Relaxed structures from a DFT study of these cases:
- Ge in place of one Co atom in the top plane of the ferromagnetic Co(0001) surface
- Ge in place of one Co atom 1.9 Å below the ferromagnetic Co(0001) surface
- Ge in place of one Co atom 4.0 Å below the ferromagnetic Co(0001) surface

They can include metastable forms, forms that only their symmetry keeps from distorting, and reference structures, such as a clean host or a free molecule. Many lattices were held, and may come from another functional. Learned potentials proposed many of the starting structures, and made any amorphous part.

A slab (53 Co and 1 Ge atoms, net moment 82.8 μB), relaxed in rev-vdW-DF2 with the first 18 atoms held:
54
Lattice="7.4199 0 0 -3.7099 6.4258 0 0 0 23.5" pbc="T T F"
Co 0 1.428 5.5
Co 2.473 1.428 5.5
Co 4.947 1.428 5.5
Co -1.237 3.57 5.5
Co 1.237 3.57 5.5
Co 3.71 3.57 5.5
Co -2.473 5.712 5.5
Co 0 5.712 5.5
Co 2.473 5.712 5.5
Co 1.237 0.714 7.497
Co 3.71 0.714 7.497
Co 6.183 0.714 7.497
Co 0 2.856 7.497
Co 2.473 2.856 7.497
Co 4.947 2.856 7.497
Co -1.237 4.998 7.497
Co 1.237 4.998 7.497
Co 3.71 4.998 7.497
Co 0 1.428 9.515
Co 2.473 1.425 9.512
Co 4.947 1.428 9.515
Co -1.237 3.57 9.515
Co 1.234 3.571 9.512
Co 3.713 3.571 9.512
Co -2.473 5.711 9.515
Co 0 5.712 9.515
Co 2.473 5.712 9.515
Co 1.233 0.713 11.498
Co 3.714 0.713 11.499
Co 6.183 0.714 11.494
Co -0.002 2.853 11.499
Co 2.473 2.856 11.483
Co 4.949 2.853 11.499
Co -1.237 4.998 11.486
Co 1.239 5.001 11.499
Co 3.708 5.002 11.498
Co -0.001 1.427 13.521
Co 2.474 1.433 13.5
Co 4.948 1.427 13.521
Co -1.236 3.574 13.493
Co 1.242 3.567 13.5
Co 3.705 3.567 13.5
Co -2.469 5.71 13.493
Co -0.003 5.709 13.493
Co 2.474 5.713 13.521
Co 2.474 2.856 15.44
Co 1.223 0.736 15.46
Co 3.725 0.736 15.46
Co 6.184 0.714 15.47
Co 0.013 2.832 15.46
Co 4.935 2.832 15.46
Co 1.264 4.999 15.46
Co 3.684 4.999 15.46
Ge -1.235 4.997 15.734

A slab (53 Co and 1 Ge atoms, net moment 82.9 μB), relaxed in rev-vdW-DF2 with the first 18 atoms held:
54
Lattice="7.4199 0 0 -3.7099 6.4258 0 0 0 23.5" pbc="T T F"
Co 0 1.428 5.5
Co 2.473 1.428 5.5
Co 4.947 1.428 5.5
Co -1.237 3.57 5.5
Co 1.237 3.57 5.5
Co 3.71 3.57 5.5
Co -2.473 5.712 5.5
Co 0 5.712 5.5
Co 2.473 5.712 5.5
Co 1.237 0.714 7.497
Co 3.71 0.714 7.497
Co 6.183 0.714 7.497
Co 0 2.856 7.497
Co 2.473 2.856 7.497
Co 4.947 2.856 7.497
Co -1.237 4.998 7.497
Co 1.237 4.998 7.497
Co 3.71 4.998 7.497
Co 0 1.428 9.507
Co 2.476 1.428 9.514
Co 4.944 1.428 9.514
Co -1.238 3.572 9.514
Co 1.238 3.572 9.514
Co 3.71 3.57 9.521
Co -2.472 5.71 9.514
Co 0 5.712 9.513
Co 2.472 5.71 9.514
Co 1.25 0.707 11.467
Co 3.71 0.712 11.494
Co 6.17 0.707 11.467
Co 0 2.872 11.467
Co 2.475 2.857 11.497
Co 4.945 2.857 11.497
Co -1.235 4.999 11.494
Co 1.235 4.999 11.494
Co 3.71 4.997 11.497
Ge 0 1.429 13.497
Co 2.507 1.429 13.53
Co 4.913 1.429 13.53
Co -1.254 3.599 13.53
Co 1.254 3.599 13.53
Co 3.71 3.57 13.527
Co -2.457 5.683 13.53
Co 0 5.712 13.529
Co 2.457 5.682 13.53
Co 1.256 0.702 15.515
Co 3.71 0.707 15.494
Co 6.164 0.702 15.515
Co 0 2.878 15.515
Co 2.478 2.858 15.473
Co 4.942 2.858 15.473
Co -1.231 5.001 15.494
Co 1.231 5.001 15.494
Co 3.71 4.992 15.473

A slab (53 Co and 1 Ge atoms, net moment 82.8 μB), relaxed in rev-vdW-DF2 with the first 18 atoms held:
54
Lattice="7.4199 0 0 -3.7099 6.4258 0 0 0 23.5" pbc="T T F"
Co 0 1.428 5.5
Co 2.473 1.428 5.5
Co 4.947 1.428 5.5
Co -1.237 3.57 5.5
Co 1.237 3.57 5.5
Co 3.71 3.57 5.5
Co -2.473 5.712 5.5
Co 0 5.712 5.5
Co 2.473 5.712 5.5
Co 1.237 0.714 7.497
Co 3.71 0.714 7.497
Co 6.183 0.714 7.497
Co 0 2.856 7.497
Co 2.473 2.856 7.497
Co 4.947 2.856 7.497
Co -1.237 4.998 7.497
Co 1.237 4.998 7.497
Co 3.71 4.998 7.497
Co -0.001 1.427 9.518
Co 2.474 1.433 9.516
Co 4.948 1.427 9.518
Co -1.237 3.554 9.479
Co 1.241 3.567 9.516
Co 3.706 3.567 9.516
Co -2.487 5.72 9.479
Co 0.014 5.72 9.479
Co 2.473 5.713 9.517
Co 1.223 0.743 11.505
Co 3.724 0.743 11.506
Co 6.184 0.714 11.504
Co 0.018 2.829 11.505
Co 4.928 2.829 11.506
Co 2.473 2.856 11.5
Ge -1.236 4.998 11.51
Co 1.269 4.995 11.505
Co 3.678 4.995 11.505
Co -0.003 1.426 13.539
Co 2.473 1.43 13.538
Co 4.949 1.426 13.539
Co 1.239 3.569 13.538
Co 3.708 3.569 13.538
Co 2.473 5.715 13.539
Co -1.237 3.554 13.57
Co -2.488 5.72 13.57
Co 0.014 5.72 13.57
Co 1.235 0.716 15.485
Co 3.712 0.716 15.485
Co 6.183 0.714 15.49
Co 0.001 2.853 15.485
Co 2.473 2.856 15.475
Co 4.946 2.853 15.485
Co -1.237 4.998 15.499
Co 1.239 4.998 15.486
Co 3.708 4.998 15.485
